Relaxed point defects in Cu2MgSiSe2S2 (C2)

Each is one defect in a periodic cell, named by the atoms that it adds and removes. Nearby atoms may have rearranged, and its site needn't be the most stable one. Unless it was free, the lattice is the bulk crystal's, which may come from another functional.

P in place of one S atom (Cu12Mg6PS11Se12Si6, charge -1), relaxed in r2SCAN:
48
Lattice="3.4048 -8.2937 4.9269 3.4048 8.2937 4.9269 -5.0302 0 9.8736" pbc="T T T"
S 0.442 -1.302 1.917
Cu 1.128 2.742 3.508
Cu 1.173 -2.714 3.559
Se -0.61 1.18 4.235
Mg 3.366 -5.449 4.946
Mg 3.41 0.007 4.946
Mg 3.309 5.567 4.871
Se 1.473 3.932 5.636
Se 1.487 -1.527 5.651
Cu -0.248 0.004 6.337
P 3.959 -4.077 6.884
S -2.059 -1.263 6.911
S 3.866 1.481 6.887
Si 2.224 -2.911 7.379
Si 2.151 2.678 7.416
Si 2.14 8.186 7.392
S 0.412 -4.015 7.927
S 0.425 1.494 7.931
Cu -1.396 -2.758 8.499
Cu 4.532 -0.012 8.486
Cu -1.379 2.789 8.506
Se 2.758 -1.517 9.168
Se -3.14 1.248 9.171
Se 2.839 3.989 9.165
Mg 0.922 -5.468 9.826
Mg 0.89 0.057 9.88
Mg 0.936 5.572 9.891
Se -1.021 -1.529 10.561
Se 4.875 1.196 10.568
Se -0.982 4.005 10.573
Cu 3.16 -2.761 11.21
Cu -2.78 0.006 11.247
Cu 3.177 2.789 11.268
S 1.344 -4.045 11.811
S 1.359 1.505 11.824
Si -0.371 -2.846 12.32
Si -0.377 2.674 12.334
Si -0.365 8.238 12.334
S -2.089 -4.036 12.81
S 3.842 -1.315 12.847
S -2.061 1.449 12.863
Cu 2.054 0.007 13.398
Se 0.307 -1.535 14.067
Se 0.238 4.003 14.097
Se 2.409 1.243 15.477
Cu 0.607 -2.74 16.171
Cu 0.635 2.763 16.155
S 1.324 -1.245 17.737

P in place of one S atom (Cu12Mg6PS11Se12Si6, charge +1), loosely relaxed in r2SCAN:
48
Lattice="3.4048 -8.2937 4.9269 3.4048 8.2937 4.9269 -5.0302 0 9.8736" pbc="T T T"
S 0.456 -1.271 1.936
Cu 1.166 -2.621 3.605
Cu 1.321 2.428 3.885
Se -0.701 1.292 4.19
Mg 3.367 0.05 4.893
Mg 3.394 5.577 4.913
Mg 3.411 -6.026 5.027
Se 1.307 -1.313 5.608
Se 1.48 3.993 5.626
P 3.776 -3.825 6.101
Cu -0.419 0.182 6.355
S -2.038 -1.324 6.903
S 3.803 1.387 6.923
Si 2.058 -2.787 7.161
Si 2.138 2.671 7.395
Si 2.103 8.154 7.412
S 0.412 -4.022 7.813
S 0.426 1.515 7.973
Cu -1.341 -2.774 8.54
Cu 4.51 -0.088 8.507
Cu -1.307 2.849 8.568
Se 2.77 -1.668 9.055
Se -2.984 1.15 9.12
Se 2.881 3.999 9.091
Mg 0.896 -5.295 9.86
Mg 0.863 -0.065 9.856
Mg 0.966 5.512 9.879
Se 4.735 1.091 10.588
Se -1.01 4.059 10.604
Se -1.052 -1.68 10.709
Cu 3.108 -2.762 11.216
Cu -2.763 -0.044 11.189
Cu 3.105 2.831 11.171
S 1.347 1.506 11.732
S 1.34 -4.014 11.932
Si -0.353 2.691 12.294
Si -0.326 8.173 12.311
Si -0.247 -2.736 12.583
S -2.051 1.441 12.754
S 3.834 -1.349 12.869
Cu 2.214 0.179 13.347
S -1.881 -3.779 13.729
Se 0.466 -1.268 14.135
Se 0.275 3.983 14.09
Se 2.498 1.294 15.516
Cu 0.417 2.326 15.739
Cu 0.594 -2.627 16.123
S 1.332 -1.259 17.774
